Relaxed structures: P63/mmc LiNbO2(0001) on P42/mnm MgF2(110)

8 cells of LiNbO2(0001) on 3 of MgF2(110), with [2-1-10] along [001]; the film is strained by +4.5% and −3.0% in the plane and +0.0% along its normal. The learned potential PET-MAD placed the film on the substrate, for up to three pairs of terminations. DFT then relaxed up to 6 Å on each side of the interface, with the rest of the substrate held and the rest of the film rigid, and the same atoms of each slab alone.

The interface (72 F, 32 Li, 36 Mg, 32 Nb and 64 O atoms), relaxed in r2SCAN+rVV10:
236
Lattice="3.0267 0 0 0 19.4582 0 0 0 53.76" pbc="T T F"
F 3.024 0.006 6.598
F 3.024 6.492 6.598
F 3.024 12.978 6.598
Mg 1.512 0.001 7.748
Mg 1.512 6.487 7.748
Mg 1.512 12.973 7.748
F 1.515 2.018 7.796
F 1.515 4.469 7.785
F 1.515 8.504 7.796
F 1.515 10.955 7.785
F 1.515 14.99 7.796
F 1.515 17.441 7.785
Mg 0.002 3.244 8.003
Mg 0.002 9.73 8.003
Mg 0.002 16.216 8.003
F 3.025 6.482 9.154
F 3.025 12.968 9.154
F 3.025 19.454 9.154
F 0 3.248 9.91
F 0 9.734 9.91
F 0 16.22 9.91
Mg 0 0 11.127
Mg 0 6.486 11.127
Mg 0 12.973 11.127
F 1.514 1.288 11.16
Mg 1.513 3.245 11.207
F 1.514 5.201 11.165
F 1.514 7.774 11.16
Mg 1.513 9.731 11.207
F 1.514 11.687 11.165
F 1.514 14.26 11.16
Mg 1.513 16.217 11.207
F 1.514 18.173 11.165
F 0 3.243 12.458
F 0 9.729 12.458
F 0 16.215 12.458
F 0 0 13.141
F 0 6.486 13.141
F 0 12.972 13.141
Mg 1.513 0 14.421
F 1.513 1.963 14.421
Mg 0 3.243 14.421
F 1.513 4.523 14.421
Mg 1.513 6.486 14.421
F 1.513 8.45 14.421
Mg 0 9.729 14.421
F 1.513 11.009 14.421
Mg 1.513 12.972 14.421
F 1.513 14.935 14.421
Mg 0 16.215 14.421
F 1.513 17.495 14.421
F 0 0 15.701
F 0 6.486 15.701
F 0 12.972 15.701
F 0 3.243 16.384
F 0 9.729 16.384
F 0 16.215 16.384
Mg 0 0 17.664
F 1.513 1.28 17.664
Mg 1.513 3.243 17.664
F 1.513 5.206 17.664
Mg 0 6.486 17.664
F 1.513 7.766 17.664
Mg 1.513 9.729 17.664
F 1.513 11.693 17.664
Mg 0 12.972 17.664
F 1.513 14.252 17.664
Mg 1.513 16.215 17.664
F 1.513 18.179 17.664
F 0 3.243 18.944
F 0 9.729 18.944
F 0 16.215 18.944
F 0 0 19.628
F 0 6.486 19.628
F 0 12.972 19.628
Mg 1.513 0.003 20.901
F 1.512 1.967 20.91
Mg 3.026 3.241 20.932
F 1.512 4.532 20.909
Mg 1.513 6.483 20.892
F 1.512 8.445 20.922
Mg 3.025 9.728 20.933
F 1.512 11.012 20.921
Mg 1.513 12.97 20.903
F 1.512 14.92 20.897
Mg 3.026 16.211 20.919
F 1.512 17.489 20.923
F 3.026 0.014 22.171
F 3.026 6.492 22.192
F 3.025 12.955 22.222
F 3.024 3.286 22.898
F 3.022 9.732 22.908
F 3.023 16.105 22.879
Mg 3.024 6.471 24.123
F 1.511 18.158 24.099
Mg 3.024 19.454 24.12
F 1.511 1.269 24.178
Mg 1.509 3.238 24.248
Mg 3.023 12.92 24.169
Mg 1.509 16.188 24.2
F 1.51 5.253 24.266
F 1.51 7.708 24.256
Mg 1.507 9.699 24.263
F 1.51 11.681 24.307
F 1.51 14.159 24.327
F 3.022 3.371 25.442
F 3.02 9.59 25.442
F 3.022 16.122 25.418
Li 2.993 15.465 27.118
Li 2.992 3.936 27.198
Li 2.992 9.033 27.193
Li 2.988 18.695 27.33
O 1.476 4.814 28.145
O 2.99 7.358 28.177
O 1.478 9.737 28.166
O 2.99 12.227 28.229
O 1.477 14.727 28.224
O 2.989 2.437 28.303
O 2.989 17.058 28.303
O 1.475 19.434 28.261
Nb 2.99 5.704 29.442
Nb 1.476 3.251 29.545
Nb 1.477 8.123 29.479
Nb 2.99 10.587 29.465
Nb 1.476 13.002 29.454
Nb 2.989 0.836 29.567
Nb 2.989 15.438 29.607
Nb 1.475 17.848 29.612
O 1.476 4.916 30.792
O 2.99 7.314 30.786
O 1.477 9.762 30.792
O 2.99 12.193 30.788
O 1.475 0.036 30.892
O 2.989 2.468 30.874
O 1.476 14.585 30.863
O 2.989 17.054 30.927
Li 1.473 1.617 32.139
Li 2.988 4.066 32.103
Li 1.473 6.48 32.079
Li 2.986 8.921 32.074
Li 1.474 11.336 32.074
Li 2.988 13.738 32.105
Li 1.475 16.183 32.162
Li 2.987 18.641 32.155
O 2.988 0.758 33.39
O 1.475 3.19 33.39
O 2.988 5.622 33.39
O 1.475 8.055 33.39
O 2.988 10.487 33.39
O 1.475 12.919 33.39
O 2.988 15.352 33.39
O 1.475 17.784 33.39
Nb 2.989 2.392 34.711
Nb 1.475 4.824 34.711
Nb 2.989 7.257 34.711
Nb 1.475 9.689 34.711
Nb 2.989 12.121 34.711
Nb 1.475 14.553 34.711
Nb 2.989 16.986 34.711
Nb 1.475 19.418 34.711
O 2.989 0.757 36.032
O 1.476 3.19 36.032
O 2.989 5.622 36.032
O 1.476 8.054 36.032
O 2.989 10.487 36.032
O 1.476 12.919 36.032
O 2.989 15.351 36.032
O 1.476 17.783 36.032
Li 1.477 1.588 37.303
Li 2.99 4.02 37.303
Li 1.477 6.452 37.303
Li 2.99 8.884 37.303
Li 1.477 11.317 37.303
Li 2.99 13.749 37.303
Li 1.477 16.181 37.303
Li 2.99 18.613 37.303
O 2.993 2.417 38.576
O 1.479 4.85 38.576
O 2.993 7.282 38.576
O 1.479 9.714 38.576
O 2.993 12.146 38.576
O 1.479 14.579 38.576
O 2.993 17.011 38.576
O 1.479 19.443 38.576
Nb 2.993 0.784 39.895
Nb 1.48 3.216 39.895
Nb 2.993 5.649 39.895
Nb 1.48 8.081 39.895
Nb 2.993 10.513 39.895
Nb 1.48 12.945 39.895
Nb 2.993 15.378 39.895
Nb 1.48 17.81 39.895
O 2.992 2.418 41.214
O 1.479 4.851 41.214
O 2.992 7.283 41.214
O 1.479 9.715 41.214
O 2.992 12.148 41.214
O 1.479 14.58 41.214
O 2.992 17.012 41.214
O 1.479 19.444 41.214
Li 1.488 1.573 42.484
Li 2.997 4.015 42.486
Li 1.488 6.437 42.484
Li 2.997 8.879 42.486
Li 1.488 11.302 42.484
Li 2.997 13.744 42.486
Li 1.488 16.166 42.484
Li 2.997 18.608 42.486
O 1.475 3.186 43.725
O 1.475 8.051 43.725
O 1.475 12.915 43.725
O 1.475 17.78 43.725
O 2.988 0.734 43.753
O 2.988 5.598 43.753
O 2.988 10.463 43.753
O 2.988 15.327 43.753
Nb 2.989 2.389 45.04
Nb 2.989 7.254 45.04
Nb 2.989 12.118 45.04
Nb 2.989 16.983 45.04
Nb 1.475 4.796 45.079
Nb 1.475 9.661 45.079
Nb 1.475 14.525 45.079
Nb 1.475 19.39 45.079
O 1.475 3.157 46.34
O 1.475 8.022 46.34
O 1.475 12.886 46.34
O 1.475 17.751 46.34
O 2.989 0.767 46.411
O 2.989 5.632 46.411
O 2.989 10.496 46.411
O 2.989 15.361 46.411
Li 1.476 1.571 47.248
Li 1.476 6.436 47.248
Li 1.476 11.3 47.248
Li 1.476 16.165 47.248

The strained slab of P63/mmc LiNbO2(0001) alone (32 Li, 32 Nb and 64 O atoms), relaxed in r2SCAN+rVV10:
128
Lattice="3.0267 0 0 0 19.4582 0 0 0 33.6" pbc="T T F"
Li 2.984 4.074 6.797
Li 2.984 8.938 6.797
Li 2.984 13.803 6.797
Li 2.984 18.668 6.797
O 2.984 2.479 7.739
O 1.47 4.85 7.666
O 2.984 7.344 7.739
O 1.47 9.714 7.666
O 2.984 12.208 7.739
O 1.47 14.579 7.666
O 2.984 17.073 7.739
O 1.47 19.444 7.666
Nb 2.984 0.84 8.999
Nb 1.47 3.25 9.035
Nb 2.984 5.704 8.999
Nb 1.47 8.114 9.035
Nb 2.984 10.569 8.999
Nb 1.47 12.979 9.035
Nb 2.984 15.433 8.999
Nb 1.47 17.843 9.035
O 1.47 0.03 10.328
O 2.984 2.447 10.347
O 1.47 4.895 10.328
O 2.984 7.311 10.347
O 1.47 9.759 10.328
O 2.984 12.176 10.347
O 1.47 14.624 10.328
O 2.984 17.04 10.347
Li 1.47 1.602 11.612
Li 2.983 4.046 11.608
Li 1.47 6.466 11.612
Li 2.983 8.91 11.608
Li 1.47 11.331 11.612
Li 2.983 13.775 11.608
Li 1.47 16.195 11.612
Li 2.983 18.639 11.608
O 2.982 0.761 12.887
O 1.469 3.194 12.887
O 2.982 5.626 12.887
O 1.469 8.058 12.887
O 2.982 10.491 12.887
O 1.469 12.923 12.887
O 2.982 15.355 12.887
O 1.469 17.787 12.887
Nb 2.982 2.396 14.207
Nb 1.469 4.828 14.207
Nb 2.982 7.26 14.207
Nb 1.469 9.692 14.207
Nb 2.982 12.125 14.207
Nb 1.469 14.557 14.207
Nb 2.982 16.989 14.207
Nb 1.469 19.422 14.207
O 2.983 0.761 15.529
O 1.469 3.193 15.529
O 2.983 5.625 15.529
O 1.469 8.058 15.529
O 2.983 10.49 15.529
O 1.469 12.922 15.529
O 2.983 15.354 15.529
O 1.469 17.787 15.529
Li 1.47 1.591 16.799
Li 2.984 4.023 16.799
Li 1.47 6.456 16.799
Li 2.984 8.888 16.799
Li 1.47 11.32 16.799
Li 2.984 13.752 16.799
Li 1.47 16.185 16.799
Li 2.984 18.617 16.799
O 2.986 2.421 18.073
O 1.473 4.853 18.073
O 2.986 7.285 18.073
O 1.473 9.718 18.073
O 2.986 12.15 18.073
O 1.473 14.582 18.073
O 2.986 17.015 18.073
O 1.473 19.447 18.073
Nb 2.986 0.788 19.392
Nb 1.473 3.22 19.392
Nb 2.986 5.652 19.392
Nb 1.473 8.084 19.392
Nb 2.986 10.517 19.392
Nb 1.473 12.949 19.392
Nb 2.986 15.381 19.392
Nb 1.473 17.813 19.392
O 2.986 2.422 20.71
O 1.473 4.854 20.71
O 2.986 7.286 20.71
O 1.473 9.719 20.71
O 2.986 12.151 20.71
O 1.473 14.583 20.71
O 2.986 17.015 20.71
O 1.473 19.448 20.71
Li 1.481 1.576 21.98
Li 2.99 4.018 21.982
Li 1.481 6.441 21.98
Li 2.99 8.883 21.982
Li 1.481 11.305 21.98
Li 2.99 13.747 21.982
Li 1.481 16.17 21.98
Li 2.99 18.612 21.982
O 2.982 0.737 23.249
O 1.468 3.19 23.221
O 2.982 5.602 23.249
O 1.468 8.055 23.221
O 2.982 10.466 23.249
O 1.468 12.919 23.221
O 2.982 15.331 23.249
O 1.468 17.784 23.221
Nb 2.983 2.393 24.536
Nb 2.983 7.258 24.536
Nb 2.983 12.122 24.536
Nb 2.983 16.987 24.536
Nb 1.469 4.8 24.576
Nb 1.469 9.664 24.576
Nb 1.469 14.529 24.576
Nb 1.469 19.393 24.576
O 1.469 3.161 25.837
O 1.469 8.025 25.837
O 1.469 12.89 25.837
O 1.469 17.754 25.837
O 2.983 0.771 25.907
O 2.983 5.635 25.907
O 2.983 10.5 25.907
O 2.983 15.364 25.907
Li 1.47 1.575 26.744
Li 1.47 6.439 26.744
Li 1.47 11.304 26.744
Li 1.47 16.168 26.744
